Relaxed structures from a DFT study of Zn on Ge's site at the 30° Shockley partial in Ge (Fd-3m)

They can include metastable forms and reference structures, such as a clean host or a free molecule. Learned potentials proposed many of the starting structures, and made any amorphous part.

The defect in the dipole's cell (Ge575Zn, charge -2), relaxed in r2SCAN:
576
Lattice="21.4749 -19.7064 0.976 20.3655 19.7064 -0.8394 0 0 16.0607" pbc="T T T"
Ge 12.516 9.418 -0.338
Ge 28.772 10.253 -0.282
Ge 17.225 6.146 -0.163
Ge 26.496 6.963 -0.193
Ge 26.472 9.412 -0.2
Ge 14.853 10.242 -0.214
Ge 14.872 12.714 -0.2
Ge 21.946 2.859 -0.056
Ge 17.282 3.688 -0.095
Ge 24.25 3.684 -0.085
Ge 24.19 6.138 -0.138
Ge 19.548 6.96 -0.135
Ge 19.524 9.419 -0.149
Ge 21.846 10.235 -0.145
Ge 21.852 12.694 -0.114
Ge 17.217 13.518 -0.121
Ge 24.168 13.515 -0.142
Ge 24.206 15.972 -0.074
Ge 17.294 15.98 -0.037
Ge 19.629 16.808 -0.013
Ge 19.75 -0.417 0.084
Ge 15.202 0.404 0.071
Ge 22.05 0.403 0.059
Ge 12.937 -0.429 0.152
Ge 12.972 -2.9 0.285
Ge 26.884 -2.869 0.256
Ge 31.647 -3.566 0.429
Ge 10.749 -6.302 0.459
Ge 31.68 -6.07 0.505
Ge 10.743 -3.895 0.458
Ge 8.411 -7.023 0.584
Ge 6.143 -2.895 0.703
Ge 34.036 -2.844 0.863
Ge 6.204 -0.409 0.879
Ge 3.947 0.429 0.978
Ge 41.295 -0.424 1.115
Ge 39.01 0.417 1.174
Ge 4.234 2.889 1.203
Ge 34.268 -0.393 1.342
Ge 6.604 3.692 1.281
Ge 6.651 6.16 1.366
Ge 34.562 3.769 1.496
Ge 34.584 6.207 1.54
Ge 9.001 6.948 1.578
Ge 11.352 10.278 1.637
Ge 32.257 2.995 1.713
Ge 13.715 6.134 1.748
Ge 29.959 7.01 1.669
Ge 29.944 9.448 1.694
Ge 9.601 -0.652 1.794
Ge 11.437 2.811 1.753
Ge 13.759 3.669 1.833
Ge 27.665 6.159 1.806
Ge 16.042 6.961 1.829
Ge 16.028 9.427 1.807
Ge 25.314 10.229 1.817
Ge 25.314 12.679 1.844
Ge 18.461 2.862 1.936
Ge 25.42 2.865 1.924
Ge 20.774 3.681 1.94
Ge 27.712 3.707 1.857
Ge 20.714 6.137 1.882
Ge 23.028 6.955 1.87
Ge 23.003 9.41 1.858
Ge 18.359 10.238 1.857
Ge 18.372 12.701 1.889
Ge 20.7 13.518 1.905
Ge 30.091 -0.399 2.003
Ge 25.557 0.408 2.01
Ge 20.759 15.978 1.984
Ge 23.08 16.808 1.961
Ge 16.29 -0.422 2.131
Ge 23.257 -0.416 2.057
Ge 11.751 0.384 2.133
Ge 18.589 0.408 2.089
Ge 18.766 -16.816 2.194
Ge 21.088 -15.984 2.173
Ge 21.141 -13.525 2.247
Ge 21.066 -3.688 2.21
Ge 16.423 -2.877 2.222
Ge 23.376 -2.872 2.213
Ge 16.526 -12.687 2.306
Ge 23.468 -12.704 2.262
Ge 16.527 -10.237 2.332
Ge 23.487 -10.242 2.294
Ge 18.839 -9.418 2.291
Ge 25.817 -9.426 2.34
Ge 18.818 -6.964 2.278
Ge 25.808 -6.96 2.318
Ge 14.175 -6.165 2.345
Ge 21.13 -6.145 2.266
Ge 14.13 -3.711 2.29
Ge 28.092 -3.671 2.309
Ge 28.139 -6.139 2.394
Ge 9.585 -3.009 2.432
Ge 30.422 -2.827 2.388
Ge 32.243 0.636 2.35
Ge 30.497 -10.27 2.506
Ge 11.897 -9.46 2.456
Ge 11.884 -7.022 2.479
Ge 32.838 -6.939 2.559
Ge 7.256 -6.217 2.611
Ge 7.28 -3.778 2.655
Ge 35.19 -6.159 2.78
Ge 7.58 0.377 2.802
Ge 35.23 -3.689 2.864
Ge 37.606 -2.899 2.949
Ge 2.832 -0.425 2.98
Ge 0.547 0.417 3.042
Ge 37.892 -0.438 3.175
Ge 35.632 0.394 3.272
Ge 7.803 2.826 3.27
Ge 35.696 2.881 3.448
Ge 10.178 6.085 3.623
Ge 33.429 7.011 3.567
Ge 10.175 3.588 3.685
Ge 31.1 3.881 3.688
Ge 31.092 6.288 3.69
Ge 12.515 6.943 3.725
Ge 12.513 9.43 3.679
Ge 28.79 10.237 3.733
Ge 26.504 6.975 3.82
Ge 26.477 9.423 3.815
Ge 14.852 10.246 3.803
Ge 14.867 12.72 3.832
Ge 14.954 2.849 3.882
Ge 28.869 2.888 3.859
Ge 17.275 3.679 3.923
Ge 24.255 3.684 3.929
Ge 17.219 6.14 3.853
Ge 24.2 6.14 3.875
Ge 19.543 6.956 3.881
Ge 19.526 9.416 3.865
Ge 21.846 10.235 3.869
Ge 21.86 12.694 3.899
Ge 17.21 13.52 3.901
Ge 24.179 13.515 3.87
Ge 24.233 15.974 3.935
Ge 28.911 0.416 3.986
Ge 21.952 2.863 3.958
Ge 17.262 15.983 3.987
Ge 19.603 16.807 4.004
Ge 19.797 -0.413 4.086
Ge 26.643 -0.415 4.073
Ge 15.078 0.398 4.12
Ge 22.095 0.408 4.061
Ge 22.221 -16.816 4.173
Ge 17.633 -15.981 4.226
Ge 24.561 -15.984 4.195
Ge 17.592 -3.695 4.232
Ge 24.564 -3.692 4.241
Ge 19.892 -2.869 4.203
Ge 12.769 -0.456 4.231
Ge 17.672 -13.524 4.293
Ge 24.623 -13.522 4.274
Ge 19.987 -12.701 4.265
Ge 26.963 -12.709 4.34
Ge 19.997 -10.242 4.295
Ge 15.368 -9.422 4.349
Ge 22.318 -9.424 4.298
Ge 15.348 -6.972 4.341
Ge 22.299 -6.964 4.283
Ge 24.622 -6.151 4.311
Ge 17.653 -6.149 4.287
Ge 12.973 -2.903 4.308
Ge 26.882 -2.865 4.279
Ge 13.069 -10.265 4.432
Ge 26.992 -10.238 4.364
Ge 29.339 -6.938 4.437
Ge 29.332 -9.423 4.487
Ge 10.701 -6.172 4.484
Ge 31.681 -6.089 4.537
Ge 10.685 -3.71 4.491
Ge 31.68 -3.593 4.47
Ge 8.408 -7.022 4.601
Ge 6.19 -2.925 4.708
Ge 6.402 -0.457 4.824
Ge 34.075 -2.863 4.884
Ge 4.1 0.41 4.942
Ge 32.307 0.631 4.92
Ge 41.225 -0.425 5.174
Ge 38.937 0.412 5.25
Ge 4.257 2.879 5.206
Ge 34.446 -0.426 5.259
Ge 6.618 3.683 5.276
Ge 6.661 6.154 5.372
Ge 34.585 3.772 5.479
Ge 34.592 6.209 5.548
Ge 32.289 2.984 5.597
Ge 9.006 6.946 5.589
Ge 29.954 7.015 5.738
Ge 29.944 9.452 5.737
Ge 11.35 10.28 5.659
Ge 11.406 2.793 5.782
Ge 13.742 3.648 5.848
Ge 13.705 6.118 5.762
Ge 27.659 6.162 5.822
Ge 16.035 6.953 5.843
Ge 16.025 9.42 5.822
Ge 25.312 10.227 5.835
Ge 30.258 -0.371 5.92
Ge 18.466 2.864 5.95
Ge 25.414 2.867 5.946
Ge 27.704 3.711 5.86
Ge 20.717 6.138 5.895
Ge 23.03 6.955 5.882
Ge 23.002 9.409 5.872
Ge 18.358 10.233 5.869
Ge 18.377 12.695 5.901
Ge 25.308 12.675 5.867
Ge 20.705 13.516 5.915
Ge 20.777 3.682 5.954
Ge 20.768 15.976 5.984
Ge 23.092 16.808 5.961
Ge 16.328 -0.422 6.098
Ge 23.228 -0.417 6.104
Ge 18.617 0.409 6.072
Ge 25.519 0.41 6.079
Ge 18.752 -16.819 6.219
Ge 21.077 -15.984 6.196
Ge 21.064 -3.689 6.221
Ge 16.427 -2.878 6.232
Ge 23.373 -2.873 6.225
Ge 21.135 -13.524 6.266
Ge 16.531 -12.684 6.315
Ge 23.462 -12.699 6.282
Ge 16.529 -10.235 6.346
Ge 23.487 -10.237 6.311
Ge 18.84 -9.418 6.308
Ge 18.815 -6.964 6.298
Ge 25.815 -6.952 6.336
Ge 21.128 -6.146 6.285
Ge 14.136 -3.714 6.313
Ge 28.107 -3.652 6.327
Ge 11.576 0.357 6.256
Ge 11.897 -9.463 6.443
Ge 25.819 -9.419 6.361
Ge 11.888 -7.026 6.442
Ge 14.18 -6.168 6.354
Ge 28.149 -6.126 6.418
Ge 30.45 -2.807 6.4
Ge 30.497 -10.273 6.527
Ge 32.829 -6.936 6.605
Ge 7.249 -6.223 6.633
Ge 9.551 -2.999 6.583
Ge 7.257 -3.786 6.705
Ge 35.179 -6.154 6.814
Ge 35.21 -3.683 6.928
Ge 2.9 -0.423 6.934
Ge 7.393 0.414 6.926
Ge 37.578 -2.89 6.983
Ge 0.613 0.417 7.01
Ge 37.736 -0.419 7.244
Ge 9.53 -0.646 7.258
Ge 7.766 2.847 7.304
Ge 35.43 0.44 7.369
Ge 35.652 2.908 7.476
Ge 10.169 6.087 7.643
Ge 33.433 7.012 7.58
Ge 10.156 3.593 7.706
Ge 31.158 3.695 7.692
Ge 31.141 6.158 7.696
Ge 12.511 6.932 7.736
Ge 12.517 9.411 7.688
Ge 28.773 10.253 7.749
Ge 26.496 6.963 7.839
Ge 26.472 9.412 7.831
Ge 14.852 10.242 7.815
Ge 29.074 0.461 7.944
Ge 14.967 2.853 7.895
Ge 28.864 2.901 7.862
Ge 17.282 3.688 7.935
Ge 24.249 3.685 7.947
Ge 17.225 6.146 7.868
Ge 24.19 6.139 7.892
Ge 19.547 6.961 7.896
Ge 19.524 9.42 7.883
Ge 21.845 10.235 7.885
Ge 14.87 12.714 7.853
Ge 21.852 12.695 7.917
Ge 17.215 13.519 7.908
Ge 24.168 13.515 7.888
Ge 21.946 2.859 7.975
Ge 17.29 15.981 7.988
Ge 24.207 15.973 7.956
Ge 19.627 16.807 8.005
Ge 19.75 -0.416 8.115
Ge 26.769 -0.411 8.053
Ge 15.202 0.404 8.102
Ge 22.05 0.404 8.091
Ge 22.236 -16.816 8.179
Ge 17.611 -15.986 8.248
Ge 24.574 -15.987 8.199
Ge 17.589 -3.693 8.249
Ge 24.565 -3.683 8.247
Ge 19.892 -2.871 8.22
Ge 12.937 -0.429 8.183
Ge 17.661 -13.526 8.311
Ge 24.63 -13.525 8.282
Ge 19.98 -12.703 8.283
Ge 19.998 -10.244 8.311
Ge 22.318 -9.423 8.315
Ge 22.306 -6.962 8.298
Ge 17.643 -6.149 8.304
Ge 24.629 -6.145 8.329
Ge 12.971 -2.9 8.317
Ge 26.883 -2.866 8.296
Ge 26.969 -12.717 8.35
Ge 13.052 -10.247 8.447
Ge 26.995 -10.244 8.38
Ge 15.363 -9.428 8.366
Ge 15.337 -6.977 8.359
Ge 29.331 -9.421 8.505
Ge 29.338 -6.935 8.464
Ge 10.749 -6.302 8.49
Ge 10.743 -3.895 8.49
Ge 31.625 -3.567 8.526
Ge 8.412 -7.023 8.615
Ge 31.673 -6.073 8.58
Ge 6.143 -2.895 8.733
Ge 34.023 -2.853 8.946
Ge 6.203 -0.409 8.909
Ge 3.947 0.428 9.008
Ge 41.292 -0.426 9.141
Ge 39.007 0.415 9.207
Ge 4.233 2.887 9.233
Ge 6.602 3.689 9.31
Ge 34.257 -0.398 9.394
Ge 6.65 6.156 9.398
Ge 34.558 3.766 9.527
Ge 34.583 6.204 9.569
Ge 8.998 6.946 9.608
Ge 29.96 7.008 9.702
Ge 29.945 9.447 9.725
Ge 11.357 10.265 9.659
Ge 9.601 -0.652 9.825
Ge 11.436 2.812 9.783
Ge 32.257 2.982 9.75
Ge 13.713 6.137 9.777
Ge 27.667 6.153 9.834
Ge 16.025 9.427 9.839
Ge 25.314 10.228 9.849
Ge 13.758 3.671 9.861
Ge 27.716 3.7 9.889
Ge 20.714 6.137 9.913
Ge 16.041 6.962 9.858
Ge 23.028 6.955 9.901
Ge 23.002 9.41 9.889
Ge 18.356 10.241 9.886
Ge 18.37 12.704 9.921
Ge 25.313 12.678 9.875
Ge 20.698 13.519 9.934
Ge 30.077 -0.415 10.016
Ge 25.562 0.407 10.047
Ge 18.461 2.863 9.967
Ge 25.423 2.863 9.954
Ge 20.775 3.681 9.971
Ge 20.754 15.979 10.01
Ge 23.076 16.807 9.989
Ge 23.261 -0.418 10.087
Ge 18.591 0.408 10.12
Ge 18.764 -16.818 10.224
Ge 21.086 -15.986 10.203
Ge 21.074 -3.688 10.237
Ge 23.387 -2.873 10.242
Ge 16.291 -0.42 10.163
Ge 11.751 0.384 10.163
Ge 21.14 -13.526 10.277
Ge 16.525 -12.688 10.336
Ge 23.466 -12.705 10.293
Ge 23.488 -10.242 10.325
Ge 18.839 -9.419 10.322
Ge 18.819 -6.964 10.308
Ge 21.132 -6.145 10.297
Ge 14.132 -3.71 10.321
Ge 28.113 -3.653 10.323
Ge 16.424 -2.876 10.254
Ge 16.528 -10.238 10.362
Ge 25.816 -9.424 10.374
Ge 25.819 -6.957 10.353
Ge 14.175 -6.165 10.376
Ge 28.145 -6.126 10.448
Ge 32.226 0.625 10.395
Ge 30.498 -10.275 10.545
Ge 11.897 -9.46 10.486
Ge 11.884 -7.022 10.51
Ge 9.583 -3.009 10.464
Ge 30.42 -2.804 10.497
Ge 32.823 -6.966 10.636
Ge 7.256 -6.217 10.642
Ge 7.279 -3.778 10.686
Ge 35.172 -6.15 10.819
Ge 7.579 0.377 10.832
Ge 35.234 -3.678 10.959
Ge 37.606 -2.902 10.971
Ge 2.829 -0.426 11.009
Ge 0.544 0.414 11.071
Ge 37.889 -0.442 11.206
Ge 35.635 0.404 11.312
Ge 7.802 2.826 11.301
Ge 35.699 2.886 11.477
Ge 33.43 7.01 11.597
Ge 10.174 3.588 11.715
Ge 31.102 3.877 11.723
Ge 10.178 6.085 11.654
Ge 31.094 6.284 11.721
Ge 12.511 9.426 11.71
Ge 12.514 6.943 11.756
Ge 26.478 9.419 11.845
Ge 14.848 10.249 11.833
Ge 28.79 10.236 11.763
Ge 14.952 2.854 11.914
Ge 28.872 2.88 11.892
Ge 17.218 6.141 11.884
Ge 24.201 6.138 11.905
Ge 19.542 6.958 11.911
Ge 26.507 6.968 11.851
Ge 19.523 9.418 11.895
Ge 21.844 10.236 11.899
Ge 14.862 12.723 11.862
Ge 21.858 12.696 11.929
Ge 17.205 13.524 11.931
Ge 24.178 13.515 11.901
Ge 28.925 0.411 12.018
Ge 21.955 2.861 11.988
Ge 17.275 3.68 11.953
Ge 24.259 3.682 11.96
Ge 17.265 15.988 12.014
Ge 24.227 15.975 11.965
Ge 19.604 16.806 12.034
Ge 19.8 -0.413 12.117
Ge 26.656 -0.421 12.104
Ge 22.1 0.406 12.093
Ge 22.218 -16.82 12.202
Ge 24.556 -15.989 12.225
Ge 19.901 -2.87 12.233
Ge 15.077 0.401 12.151
Ge 17.634 -15.979 12.257
Ge 17.674 -13.522 12.324
Ge 24.619 -13.529 12.304
Ge 19.988 -12.7 12.295
Ge 19.999 -10.241 12.326
Ge 22.319 -9.422 12.329
Ge 22.303 -6.964 12.314
Ge 17.655 -6.149 12.317
Ge 24.625 -6.149 12.342
Ge 17.598 -3.695 12.261
Ge 24.577 -3.689 12.272
Ge 12.973 -2.902 12.338
Ge 26.897 -2.872 12.307
Ge 12.769 -0.455 12.262
Ge 26.956 -12.716 12.37
Ge 26.99 -10.249 12.394
Ge 15.369 -9.422 12.38
Ge 15.349 -6.972 12.371
Zn 31.721 -3.584 12.44
Ge 13.07 -10.265 12.462
Ge 29.32 -9.423 12.517
Ge 29.384 -6.947 12.468
Ge 10.701 -6.173 12.515
Ge 10.685 -3.71 12.522
Ge 8.408 -7.023 12.631
Ge 31.683 -6.011 12.564
Ge 6.186 -2.925 12.739
Ge 34.011 -2.858 12.945
Ge 6.4 -0.457 12.854
Ge 4.098 0.408 12.972
Ge 32.318 0.605 12.97
Ge 41.225 -0.427 13.205
Ge 4.256 2.878 13.236
Ge 34.475 -0.443 13.295
Ge 38.938 0.411 13.278
Ge 6.617 3.682 13.306
Ge 6.66 6.152 13.401
Ge 34.582 3.771 13.508
Ge 32.291 2.965 13.626
Ge 34.592 6.208 13.578
Ge 9.005 6.946 13.62
Ge 11.354 10.279 13.695
Ge 11.405 2.794 13.813
Ge 13.702 6.124 13.797
Ge 29.955 7.014 13.767
Ge 16.023 9.421 13.85
Ge 29.944 9.451 13.767
Ge 13.74 3.653 13.882
Ge 27.71 3.703 13.895
Ge 20.717 6.138 13.924
Ge 27.661 6.156 13.855
Ge 16.034 6.954 13.875
Ge 23.03 6.955 13.911
Ge 23.001 9.409 13.902
Ge 18.356 10.235 13.9
Ge 25.313 10.225 13.864
Ge 18.375 12.698 13.929
Ge 25.308 12.675 13.896
Ge 20.704 13.517 13.946
Ge 30.26 -0.413 13.953
Ge 18.466 2.864 13.979
Ge 25.419 2.863 13.977
Ge 20.778 3.681 13.983
Ge 20.763 15.977 14.018
Ge 23.088 16.808 13.995
Ge 16.328 -0.421 14.128
Ge 23.234 -0.419 14.136
Ge 18.618 0.409 14.101
Ge 25.526 0.407 14.106
Ge 18.752 -16.82 14.248
Ge 21.076 -15.984 14.225
Ge 21.136 -13.525 14.296
Ge 16.531 -12.684 14.345
Ge 23.461 -12.7 14.311
Ge 23.488 -10.237 14.341
Ge 18.841 -9.417 14.338
Ge 18.817 -6.963 14.328
Ge 21.13 -6.146 14.314
Ge 14.138 -3.714 14.342
Ge 21.072 -3.689 14.254
Ge 16.429 -2.877 14.26
Ge 23.383 -2.874 14.257
Ge 30.484 -2.856 14.336
Ge 11.575 0.359 14.286
Ge 16.53 -10.234 14.376
Ge 25.818 -9.418 14.387
Ge 25.826 -6.951 14.363
Ge 14.181 -6.168 14.384
Ge 28.156 -6.114 14.424
Ge 28.133 -3.634 14.367
Ge 30.5 -10.274 14.549
Ge 11.898 -9.464 14.473
Ge 11.889 -7.028 14.472
Ge 32.821 -6.949 14.582
Ge 9.55 -2.999 14.613
Ge 7.248 -6.223 14.663
Ge 7.255 -3.786 14.734
Ge 35.166 -6.144 14.837
Ge 35.241 -3.665 14.909
Ge 37.595 -2.891 15.023
Ge 2.899 -0.423 14.966
Ge 0.613 0.417 15.04
Ge 7.392 0.414 14.957
Ge 9.53 -0.646 15.288
Ge 37.741 -0.417 15.276
Ge 7.766 2.848 15.334
Ge 35.442 0.461 15.383
Ge 35.659 2.92 15.507
Ge 33.433 7.011 15.609
Ge 10.155 3.594 15.738
Ge 31.156 3.694 15.713
Ge 10.169 6.087 15.673
Ge 31.14 6.157 15.726
Ge 12.51 6.937 15.776
Ge 14.967 2.853 15.925
Ge 28.865 2.891 15.904
Ge 29.083 0.446 15.96
Ge 26.775 -0.414 16.087
Ge 22.235 -16.816 16.21
Ge 24.573 -15.987 16.229
Ge 19.892 -2.872 16.249
Ge 17.616 -15.98 16.278
Ge 17.664 -13.522 16.341
Ge 24.63 -13.524 16.311
Ge 19.982 -12.701 16.313
Ge 19.999 -10.242 16.342
Ge 22.319 -9.421 16.345
Ge 22.307 -6.962 16.328
Ge 17.643 -6.149 16.334
Ge 17.589 -3.693 16.278
Ge 24.564 -3.683 16.292
Ge 26.97 -12.716 16.379
Ge 26.996 -10.242 16.405
Ge 15.363 -9.428 16.396
Ge 15.337 -6.978 16.389
Ge 24.63 -6.145 16.351
Ge 13.052 -10.248 16.478
Ge 29.332 -9.418 16.526
Ge 29.341 -6.931 16.471
